Relaxed structures: amorphous Si0.8B0.2O1.63N0.18 on GaN

The learned potential PET-MAD made the insulator by melting and quenching. DFT then relaxed each cell, the stacks only partly.

A periodic stack with two interfaces, and hydrogen caps where the channel is cut (B9Ga120H18N129O81Si36), relaxed in r2SCAN:
393
Lattice="9.5674 5.5237 0 -9.5674 5.5237 0 0 0 47.2503" pbc="T T T"
Ga -4.686 2.723 0.007
Ga 1.766 2.841 0.073
Ga 4.749 2.846 0.062
Ga -0.066 5.537 0.057
Ga 3.223 5.608 0.156
Ga -6.373 5.484 0.277
N -3.092 1.787 0.591
N 0.096 1.957 0.558
N -1.69 4.587 0.593
N 1.594 4.66 0.635
N -3.201 7.407 0.58
N 0.031 7.378 0.62
N 1.532 10.159 0.552
N -4.778 4.572 0.653
N 4.817 4.678 0.688
N -6.347 7.308 0.729
N 3.239 7.437 0.689
N -1.61 10.103 0.772
Ga 6.403 7.332 2.533
Ga 0.002 1.858 2.554
Ga -4.764 4.588 2.613
Ga -1.621 4.588 2.555
Ga 1.592 4.615 2.61
Ga 4.81 4.623 2.583
Ga 7.949 4.601 2.619
Ga -3.183 7.375 2.552
Ga -0.002 7.377 2.571
Ga 3.2 7.38 2.613
Ga 1.561 10.123 2.579
Ga 3.196 1.845 2.666
N 0 0 3.237
N -4.784 2.762 3.237
N -1.595 2.762 3.237
N 1.595 2.762 3.237
N 4.784 2.762 3.237
N -6.378 5.524 3.237
N -3.189 5.524 3.237
N 0 5.524 3.237
N 3.189 5.524 3.237
N 6.378 5.524 3.237
N -1.595 8.286 3.237
N 1.595 8.286 3.237
Ga 0 0 5.194
Ga -4.784 2.762 5.194
Ga -1.595 2.762 5.194
Ga 1.595 2.762 5.194
Ga 4.784 2.762 5.194
Ga -6.378 5.524 5.194
Ga -3.189 5.524 5.194
Ga 0 5.524 5.194
Ga 3.189 5.524 5.194
Ga 6.378 5.524 5.194
Ga -1.595 8.286 5.194
Ga 1.595 8.286 5.194
N -3.189 1.841 5.835
N 0 1.841 5.835
N 3.189 1.841 5.835
N -7.973 4.603 5.835
N -4.784 4.603 5.835
N -1.595 4.603 5.835
N 1.595 4.603 5.835
N 4.784 4.603 5.835
N 7.973 4.603 5.835
N -3.189 7.365 5.835
N 0 7.365 5.835
N 3.189 7.365 5.835
Ga -3.189 1.841 7.792
Ga 0 1.841 7.792
Ga 3.189 1.841 7.792
Ga -7.973 4.603 7.792
Ga -4.784 4.603 7.792
Ga -1.595 4.603 7.792
Ga 1.595 4.603 7.792
Ga 4.784 4.603 7.792
Ga 7.973 4.603 7.792
Ga -3.189 7.365 7.792
Ga 0 7.365 7.792
Ga 3.189 7.365 7.792
N 0 0 8.432
N -4.784 2.762 8.432
N -1.595 2.762 8.432
N 1.595 2.762 8.432
N 4.784 2.762 8.432
N -6.378 5.524 8.432
N -3.189 5.524 8.432
N 0 5.524 8.432
N 3.189 5.524 8.432
N 6.378 5.524 8.432
N -1.595 8.286 8.432
N 1.595 8.286 8.432
Ga 0 0 10.389
Ga -4.784 2.762 10.389
Ga -1.595 2.762 10.389
Ga 1.595 2.762 10.389
Ga 4.784 2.762 10.389
Ga -6.378 5.524 10.389
Ga -3.189 5.524 10.389
Ga 0 5.524 10.389
Ga 3.189 5.524 10.389
Ga 6.378 5.524 10.389
Ga -1.595 8.286 10.389
Ga 1.595 8.286 10.389
N -3.189 1.841 11.029
N 0 1.841 11.029
N 3.189 1.841 11.029
N -7.973 4.603 11.029
N -4.784 4.603 11.029
N -1.595 4.603 11.029
N 1.595 4.603 11.029
N 4.784 4.603 11.029
N 7.973 4.603 11.029
N -3.189 7.365 11.029
N 0 7.365 11.029
N 3.189 7.365 11.029
H -3.189 1.841 12.049
H 0 1.841 12.049
H 3.189 1.841 12.049
H -7.973 4.603 12.049
H -1.595 4.603 12.049
H 4.784 4.603 12.049
H -3.189 7.365 12.049
H 0 7.365 12.049
H 3.189 7.365 12.049
H -3.189 1.841 16.009
H 0 1.841 16.009
H 3.189 1.841 16.009
H -7.973 4.603 16.009
H -1.595 4.603 16.009
H 4.784 4.603 16.009
H -3.189 7.365 16.009
H 0 7.365 16.009
H 3.189 7.365 16.009
N -3.189 1.841 17.029
N 0 1.841 17.029
N 3.189 1.841 17.029
N -7.973 4.603 17.029
N -4.784 4.603 17.029
N -1.595 4.603 17.029
N 1.595 4.603 17.029
N 4.784 4.603 17.029
N 7.973 4.603 17.029
N -3.189 7.365 17.029
N 0 7.365 17.029
N 3.189 7.365 17.029
Ga 0 0 17.669
Ga -4.784 2.762 17.669
Ga -1.595 2.762 17.669
Ga 1.595 2.762 17.669
Ga 4.784 2.762 17.669
Ga -6.378 5.524 17.669
Ga -3.189 5.524 17.669
Ga 0 5.524 17.669
Ga 3.189 5.524 17.669
Ga 6.378 5.524 17.669
Ga -1.595 8.286 17.669
Ga 1.595 8.286 17.669
N 0 0 19.626
N -4.784 2.762 19.626
N -1.595 2.762 19.626
N 1.595 2.762 19.626
N 4.784 2.762 19.626
N -6.378 5.524 19.626
N -3.189 5.524 19.626
N 0 5.524 19.626
N 3.189 5.524 19.626
N 6.378 5.524 19.626
N -1.595 8.286 19.626
N 1.595 8.286 19.626
Ga -3.189 1.841 20.266
Ga 0 1.841 20.266
Ga 3.189 1.841 20.266
Ga -7.973 4.603 20.266
Ga -4.784 4.603 20.266
Ga -1.595 4.603 20.266
Ga 1.595 4.603 20.266
Ga 4.784 4.603 20.266
Ga 7.973 4.603 20.266
Ga -3.189 7.365 20.266
Ga 0 7.365 20.266
Ga 3.189 7.365 20.266
N -3.189 1.841 22.223
N 0 1.841 22.223
N 3.189 1.841 22.223
N -7.973 4.603 22.223
N -4.784 4.603 22.223
N -1.595 4.603 22.223
N 1.595 4.603 22.223
N 4.784 4.603 22.223
N 7.973 4.603 22.223
N -3.189 7.365 22.223
N 0 7.365 22.223
N 3.189 7.365 22.223
Ga 0 0 22.863
Ga -4.784 2.762 22.863
Ga -1.595 2.762 22.863
Ga 1.595 2.762 22.863
Ga 4.784 2.762 22.863
Ga -6.378 5.524 22.863
Ga -3.189 5.524 22.863
Ga 0 5.524 22.863
Ga 3.189 5.524 22.863
Ga 6.378 5.524 22.863
Ga -1.595 8.286 22.863
Ga 1.595 8.286 22.863
N 0 0 24.82
N -4.784 2.762 24.82
N -1.595 2.762 24.82
N 1.595 2.762 24.82
N 4.784 2.762 24.82
N -6.378 5.524 24.82
N -3.189 5.524 24.82
N 0 5.524 24.82
N 3.189 5.524 24.82
N 6.378 5.524 24.82
N -1.595 8.286 24.82
N 1.595 8.286 24.82
Ga 1.589 4.602 25.419
Ga 4.793 4.603 25.437
Ga -3.181 7.367 25.438
Ga 3.197 7.366 25.433
Ga 6.367 7.361 25.449
Ga 1.596 10.123 25.441
Ga -0.004 1.84 25.451
Ga -4.794 4.599 25.487
Ga -1.607 4.605 25.494
Ga 7.956 4.595 25.488
Ga -6.382 7.359 25.478
Ga 0.018 7.383 25.467
N -0.013 1.833 27.396
N 1.563 4.604 27.357
N 4.778 4.571 27.389
N 3.235 7.305 27.362
N -3.166 7.38 27.365
N 0.092 7.411 27.431
N 6.339 7.354 27.356
N 1.579 10.115 27.358
N 3.176 1.835 27.493
N -4.836 4.6 27.459
N -1.627 4.632 27.536
N -1.654 10.088 27.473
Ga 3.178 5.488 27.885
Ga -1.629 2.717 28.035
Ga 1.545 2.765 28.044
Ga 0.007 5.573 27.981
Ga -4.75 8.262 27.959
Ga -0.033 11.025 27.97
Ga -6.46 5.489 28.088
Ga 6.34 5.547 28.11
Ga -3.266 5.583 28.107
Ga -1.556 8.226 28.089
Ga 1.733 8.309 28.089
Ga 4.763 8.273 28.083
O 2.664 8.634 29.629
O -3.998 6.063 29.726
O -1.534 7.369 29.744
O 0.041 10.719 29.748
O -1.88 2.281 29.76
O 1.315 3.172 29.819
O -4.522 2.706 29.947
O 5.02 3.078 29.93
O 3.134 5.055 29.854
O 0.519 5.762 29.895
O -7.166 5.714 29.977
N 5.88 5.712 29.989
Si 1.603 4.583 30.479
Si 4.684 4.66 30.513
B -8.411 5.191 30.466
Si 6.348 7.334 30.517
B 3.562 8.565 30.736
Si -0.5 6.842 30.858
Si -4.281 7.16 30.858
B -6.154 5.526 31.012
O -5.705 4.329 31.312
O 0.459 8.054 31.305
O -5.693 6.713 31.507
O 3.389 7.543 31.709
O 1.178 10.251 31.741
O 4.245 4.355 32.005
O 1.396 4.687 32.048
O -3.237 7.391 32.048
B 0.309 9.213 32.031
O -2.947 2.127 32.062
N -1.058 5.903 32.163
O 6.532 4.869 32.853
O -0.658 9.332 32.944
Si 0.047 4.829 32.992
O -0.689 3.406 33.067
Si -2.484 6.346 33.077
Si -1.853 2.294 33.298
Si 3.485 7.479 33.343
O -1.086 0.884 33.421
Si 5.017 4.803 33.383
O -3.441 5.092 33.428
Si 7.938 4.902 33.658
O 4.4 6.217 33.8
O -5.369 3.289 33.885
O 2.019 7.239 33.99
Si -3.988 3.908 34.445
O 0.523 5.431 34.403
O -1.974 7.052 34.428
O -2.808 2.793 34.497
O 4.86 3.677 34.465
B 1.21 6.547 34.875
O -1.931 9.931 35.141
B -2.409 7.141 35.745
Si 4.739 2.959 35.901
O -4.292 4.437 35.922
O 3.163 2.661 36.017
N -3.862 7.067 35.992
O 1.062 6.926 36.168
N -0.84 0.978 36.297
Si 8.49 4.906 36.493
O 0.192 9.36 36.488
O -1.478 7.269 36.729
B 2.584 1.672 36.779
Si -4.657 5.755 36.79
O -6.259 6.019 36.905
O 5.189 3.898 37.114
Si 0.045 7.856 37.053
O 1.421 1.93 37.373
Si -0.205 1.84 37.529
O -0.843 3.362 37.774
O -1.895 9.859 37.784
Si 6.26 3.85 38.338
O -4.117 5.539 38.286
O 0.365 7.822 38.653
O -0.433 1.072 38.962
O -3.142 7.897 39.03
Si -0.813 4.182 39.178
O 5.706 4.975 39.322
O -1.745 5.511 39.282
O 0.734 4.654 39.36
Si -3.172 6.299 39.358
O 3.258 4.868 40.029
O 2.146 2.512 40.156
Si 0.702 8.166 40.212
Si 1.891 4.106 40.317
Si -0.883 1.516 40.426
O -1.165 3.132 40.386
O 2.186 8.804 40.361
Si 4.689 5.432 40.461
O 4.526 7.02 40.718
O -3.802 6.14 40.84
B -6.531 4.17 40.947
O -0.286 9.264 40.945
N -6.592 5.621 41.035
O 7.404 6.262 40.968
O 0.586 6.794 41.105
Si 1.915 1.363 41.295
O 0.327 1.102 41.432
N -5.259 3.855 41.618
Si -4.992 5.537 41.758
O 1.487 4.31 41.883
O 5.339 4.977 41.873
Si 4.645 7.816 42.134
Si 6.657 5.834 42.35
Si -0.761 9.23 42.508
Si -0.034 6.485 42.594
O 2.33 1.982 42.752
O -1.13 7.654 42.77
O -0.791 5.076 42.986
N 6.136 7.387 42.989
Si 2.056 3.5 43.159
N 7.587 4.721 43.163
O 3.511 7.418 43.246
O -4.842 6.186 43.256
O 3.467 4.194 43.528
O -3.452 4.42 43.735
O 1.171 6.559 43.68
O 0.25 9.685 43.746
B -4.098 5.54 44.211
Si -3.18 2.929 44.304
O 0.938 3.564 44.357
Si -0.49 4.367 44.417
Si 2.47 7.129 44.421
Si -1.125 10.113 44.673
O -1.615 3.199 44.955
Si 4.052 4.533 44.972
O 5.554 4.911 45.327
O 3.093 5.865 45.428
O -4.185 2.647 45.51
O -4.05 5.947 45.506
O 2.171 8.297 45.464
O -1.454 8.726 45.481
O -0.446 5.472 45.553
N 8.315 5.914 45.719
O 3.502 3.302 45.927
Ga 6.578 5.508 46.896
Ga -1.566 2.735 47.116
Ga -3.264 5.581 47.143
Ga 9.424 5.589 47.216
Ga 1.627 8.29 47.202
Ga -1.567 8.351 47.235

A periodic stack with two interfaces, and hydrogen caps where the channel is cut (B9Ga120H18N129O81Si36), relaxed in r2SCAN:
393
Lattice="9.5674 5.5237 0 -9.5674 5.5237 0 0 0 48.1091" pbc="T T T"
Ga -1.662 2.82 0.026
Ga -6.405 5.545 0.011
Ga -0.003 10.995 0.039
Ga -3.196 5.574 0.092
Ga -1.624 8.277 0.066
Ga 1.603 8.268 0.249
N 0.003 1.825 0.522
N 3.195 1.884 0.568
N -4.817 4.618 0.604
N 1.579 4.627 0.635
N 7.955 4.602 0.598
N 4.761 4.655 0.554
N -0.015 7.342 0.575
N -1.607 4.642 0.747
N -3.2 7.43 0.728
N 3.203 7.406 0.677
N 6.356 7.376 0.731
N 1.58 10.117 0.706
Ga 0.001 1.85 2.54
Ga 3.191 1.859 2.545
Ga 4.781 4.612 2.535
Ga -3.192 1.845 2.609
Ga -7.971 4.612 2.644
Ga -4.786 4.596 2.566
Ga -1.593 4.607 2.622
Ga 1.589 4.606 2.559
Ga 7.961 4.61 2.581
Ga -0.013 7.343 2.591
Ga -3.197 7.372 2.629
Ga 3.21 7.363 2.615
N 0 0 3.237
N -4.784 2.762 3.237
N -1.595 2.762 3.237
N 1.595 2.762 3.237
N 4.784 2.762 3.237
N -6.378 5.524 3.237
N -3.189 5.524 3.237
N 0 5.524 3.237
N 3.189 5.524 3.237
N 6.378 5.524 3.237
N -1.595 8.286 3.237
N 1.595 8.286 3.237
Ga 0 0 5.194
Ga -4.784 2.762 5.194
Ga -1.595 2.762 5.194
Ga 1.595 2.762 5.194
Ga 4.784 2.762 5.194
Ga -6.378 5.524 5.194
Ga -3.189 5.524 5.194
Ga 0 5.524 5.194
Ga 3.189 5.524 5.194
Ga 6.378 5.524 5.194
Ga -1.595 8.286 5.194
Ga 1.595 8.286 5.194
N -3.189 1.841 5.835
N 0 1.841 5.835
N 3.189 1.841 5.835
N -7.973 4.603 5.835
N -4.784 4.603 5.835
N -1.595 4.603 5.835
N 1.595 4.603 5.835
N 4.784 4.603 5.835
N 7.973 4.603 5.835
N -3.189 7.365 5.835
N 0 7.365 5.835
N 3.189 7.365 5.835
Ga -3.189 1.841 7.792
Ga 0 1.841 7.792
Ga 3.189 1.841 7.792
Ga -7.973 4.603 7.792
Ga -4.784 4.603 7.792
Ga -1.595 4.603 7.792
Ga 1.595 4.603 7.792
Ga 4.784 4.603 7.792
Ga 7.973 4.603 7.792
Ga -3.189 7.365 7.792
Ga 0 7.365 7.792
Ga 3.189 7.365 7.792
N 0 0 8.432
N -4.784 2.762 8.432
N -1.595 2.762 8.432
N 1.595 2.762 8.432
N 4.784 2.762 8.432
N -6.378 5.524 8.432
N -3.189 5.524 8.432
N 0 5.524 8.432
N 3.189 5.524 8.432
N 6.378 5.524 8.432
N -1.595 8.286 8.432
N 1.595 8.286 8.432
Ga 0 0 10.389
Ga -4.784 2.762 10.389
Ga -1.595 2.762 10.389
Ga 1.595 2.762 10.389
Ga 4.784 2.762 10.389
Ga -6.378 5.524 10.389
Ga -3.189 5.524 10.389
Ga 0 5.524 10.389
Ga 3.189 5.524 10.389
Ga 6.378 5.524 10.389
Ga -1.595 8.286 10.389
Ga 1.595 8.286 10.389
N -3.189 1.841 11.029
N 0 1.841 11.029
N 3.189 1.841 11.029
N -7.973 4.603 11.029
N -4.784 4.603 11.029
N -1.595 4.603 11.029
N 1.595 4.603 11.029
N 4.784 4.603 11.029
N 7.973 4.603 11.029
N -3.189 7.365 11.029
N 0 7.365 11.029
N 3.189 7.365 11.029
H -3.189 1.841 12.049
H 0 1.841 12.049
H 3.189 1.841 12.049
H -7.973 4.603 12.049
H -1.595 4.603 12.049
H 4.784 4.603 12.049
H -3.189 7.365 12.049
H 0 7.365 12.049
H 3.189 7.365 12.049
H -3.189 1.841 16.009
H 0 1.841 16.009
H 3.189 1.841 16.009
H -7.973 4.603 16.009
H -1.595 4.603 16.009
H 4.784 4.603 16.009
H -3.189 7.365 16.009
H 0 7.365 16.009
H 3.189 7.365 16.009
N -3.189 1.841 17.029
N 0 1.841 17.029
N 3.189 1.841 17.029
N -7.973 4.603 17.029
N -4.784 4.603 17.029
N -1.595 4.603 17.029
N 1.595 4.603 17.029
N 4.784 4.603 17.029
N 7.973 4.603 17.029
N -3.189 7.365 17.029
N 0 7.365 17.029
N 3.189 7.365 17.029
Ga 0 0 17.669
Ga -4.784 2.762 17.669
Ga -1.595 2.762 17.669
Ga 1.595 2.762 17.669
Ga 4.784 2.762 17.669
Ga -6.378 5.524 17.669
Ga -3.189 5.524 17.669
Ga 0 5.524 17.669
Ga 3.189 5.524 17.669
Ga 6.378 5.524 17.669
Ga -1.595 8.286 17.669
Ga 1.595 8.286 17.669
N 0 0 19.626
N -4.784 2.762 19.626
N -1.595 2.762 19.626
N 1.595 2.762 19.626
N 4.784 2.762 19.626
N -6.378 5.524 19.626
N -3.189 5.524 19.626
N 0 5.524 19.626
N 3.189 5.524 19.626
N 6.378 5.524 19.626
N -1.595 8.286 19.626
N 1.595 8.286 19.626
Ga -3.189 1.841 20.266
Ga 0 1.841 20.266
Ga 3.189 1.841 20.266
Ga -7.973 4.603 20.266
Ga -4.784 4.603 20.266
Ga -1.595 4.603 20.266
Ga 1.595 4.603 20.266
Ga 4.784 4.603 20.266
Ga 7.973 4.603 20.266
Ga -3.189 7.365 20.266
Ga 0 7.365 20.266
Ga 3.189 7.365 20.266
N -3.189 1.841 22.223
N 0 1.841 22.223
N 3.189 1.841 22.223
N -7.973 4.603 22.223
N -4.784 4.603 22.223
N -1.595 4.603 22.223
N 1.595 4.603 22.223
N 4.784 4.603 22.223
N 7.973 4.603 22.223
N -3.189 7.365 22.223
N 0 7.365 22.223
N 3.189 7.365 22.223
Ga 0 0 22.863
Ga -4.784 2.762 22.863
Ga -1.595 2.762 22.863
Ga 1.595 2.762 22.863
Ga 4.784 2.762 22.863
Ga -6.378 5.524 22.863
Ga -3.189 5.524 22.863
Ga 0 5.524 22.863
Ga 3.189 5.524 22.863
Ga 6.378 5.524 22.863
Ga -1.595 8.286 22.863
Ga 1.595 8.286 22.863
N 0 0 24.82
N -4.784 2.762 24.82
N -1.595 2.762 24.82
N 1.595 2.762 24.82
N 4.784 2.762 24.82
N -6.378 5.524 24.82
N -3.189 5.524 24.82
N 0 5.524 24.82
N 3.189 5.524 24.82
N 6.378 5.524 24.82
N -1.595 8.286 24.82
N 1.595 8.286 24.82
Ga 1.581 4.613 25.432
Ga 4.78 4.589 25.415
Ga -6.373 7.358 25.442
Ga -3.187 7.354 25.437
Ga -1.588 10.125 25.419
Ga -0.015 1.839 25.46
Ga -3.179 1.86 25.466
Ga -7.968 4.612 25.512
Ga -4.8 4.59 25.509
Ga -1.591 4.59 25.468
Ga 0.024 7.375 25.478
Ga 3.181 7.374 25.475
N -3.144 1.843 27.43
N -0.02 1.835 27.39
N -1.579 4.566 27.416
N 4.776 4.558 27.356
N 1.532 4.654 27.388
N -3.149 7.298 27.379
N 3.158 7.342 27.435
N -6.361 7.368 27.359
N -1.61 10.091 27.358
N -4.827 4.52 27.507
N -7.967 4.644 27.482
N 0.066 7.418 27.485
Ga 6.367 5.508 27.846
Ga 1.587 2.751 27.897
Ga 3.166 5.476 27.917
Ga -1.593 8.259 27.926
Ga -3.208 5.442 28.02
Ga -0.069 5.567 28.034
Ga -4.754 8.219 28.029
Ga -0.021 0.022 28.084
Ga 4.783 8.165 28.137
Ga -1.55 2.745 28.192
Ga -6.379 5.569 28.176
Ga 1.676 8.367 28.22
O 1.5 3.032 29.652
O 4.764 7.23 29.745
O 3.441 4.925 29.804
O 6.177 5.043 29.805
O -3.1 5.184 29.831
N 8.933 5.536 29.829
O -4.483 7.848 29.784
O -6.334 5.958 29.949
O -0.783 6.11 29.876
O -1.575 8.52 29.941
O -1.579 2.855 30.003
O 2.052 8.636 30.014
Si 7.662 4.583 30.386
Si 4.754 5.813 30.435
B -2.119 5.753 30.484
Si 2.429 3.805 30.677
Si -5.462 7.025 30.797
Si -0.856 7.389 31.033
Si -0.202 0.176 31.497
O 3.257 2.722 31.512
O 1.51 4.76 31.534
Si -1.346 2.867 31.587
Si 1.727 8.967 31.58
N -2.103 6.505 31.718
O -8.414 4.954 31.844
O 0.392 7.951 31.804
O 8.01 4.767 31.945
O 4.743 5.544 31.953
O -4.726 6.293 32.03
O -0.346 1.658 32.058
O -0.608 4.163 32.218
O -2.738 2.929 32.408
B 0.685 4.383 32.57
O 2.85 8.864 32.701
Si -3.366 6.297 32.886
O 2.67 6.289 33.112
Si 4.345 6.112 33.486
B -2.852 3.58 33.631
O -3.181 4.905 33.681
O 1.113 4.297 33.844
O 6.025 5.974 33.938
O -3.343 7.488 33.957
B 3.475 8.769 33.958
N 4.453 7.768 34.148
Si 2.18 5.434 34.392
O -2.629 2.917 34.828
N 3.784 5.007 34.805
O -6.417 4.168 34.954
Si 5.868 7.216 34.976
O 1.222 6.355 35.346
O -1.139 7.82 35.349
Si -2.781 7.865 35.431
O 6.109 3.711 35.895
Si 4.943 4.885 36.072
Si -0.163 6.705 36.062
O -1.108 5.361 36.215
O 5.618 6.387 36.358
O -3.143 6.615 36.493
Si -6.379 4.221 36.575
B -2.316 5.579 36.777
O -4.963 3.668 37.214
O -6.464 5.728 37.179
O 2.032 8.812 37.175
O 4.122 4.484 37.391
O 0.105 7.141 37.572
O -1.591 2.014 37.803
O -2.67 4.678 37.82
Si 1.22 8.035 38.336
O 7.187 5.392 38.491
Si -1.941 3.35 38.634
Si -4.306 4.162 38.601
O 3.771 2.255 38.698
Si -6.266 6.246 38.728
B -1.658 0.978 38.758
Si 4.151 3.812 38.846
O 0.37 9.17 39.145
O 2.18 7.058 39.178
O -3.388 3.082 39.367
B 6.869 4.432 39.434
O 5.618 3.925 39.512
O -7.689 6.077 39.48
N -5.114 5.232 39.565
O -0.771 3.742 39.652
O 3.054 4.567 39.736
O -1.134 1.215 40.001
B -0.644 8.738 39.961
Si 2.43 5.914 40.344
O -1.747 9.469 40.269
O -0.606 7.457 40.396
Si -0.547 2.545 40.781
O 0.996 5.516 41.016
Si -7.813 6.325 41.085
O 0.967 2.229 41.232
O 3.401 6.57 41.438
Si -5.232 5.102 41.455
O -6.297 6.376 41.649
Si 0.132 6.744 41.648
O -8.712 5.17 41.808
O -1.482 2.895 42.03
N -5.864 3.7 41.975
O -3.754 5.618 42.031
O 1.235 7.773 42.258
Si 2.937 7.84 42.398
O -1.105 6.264 42.56
Si -2.599 5.954 43.123
Si 0.26 10.689 43.307
O -0.849 0.766 43.411
Si -1.387 2.29 43.543
O -0.422 9.308 43.883
O -3.014 7.265 44.045
O 3.087 7.314 43.957
O -2.881 2.075 44.146
O -2.346 4.723 44.149
O -0.196 3.098 44.296
O 1.51 5.18 44.315
O -8.048 5.454 44.313
Si 2.154 6.524 45.002
Si 0.717 4.07 45.249
Si -0.166 8.773 45.374
O 1.002 7.68 45.529
B -7.939 5.243 45.637
Si -3.264 1.981 45.732
Si -3.089 7.421 45.65
Si -1.964 4.695 45.751
O -1.565 8.293 46.137
O 1.64 3.109 46.179
N -0.337 5.053 46.181
O 6.688 6.013 46.299
O 4.82 7.938 46.255
O -4.219 8.353 46.284
O 0.423 10.12 46.266
N -2.225 3.154 46.408
O -6.885 5.546 46.36
N -2.968 5.921 46.393
O 2.813 6.011 46.354
Ga -4.759 2.765 48.045
Ga 1.604 2.821 47.974
Ga 4.812 2.806 48.044
Ga -0.041 5.446 47.994
Ga 6.367 5.599 48.038
Ga 3.143 5.579 48.06
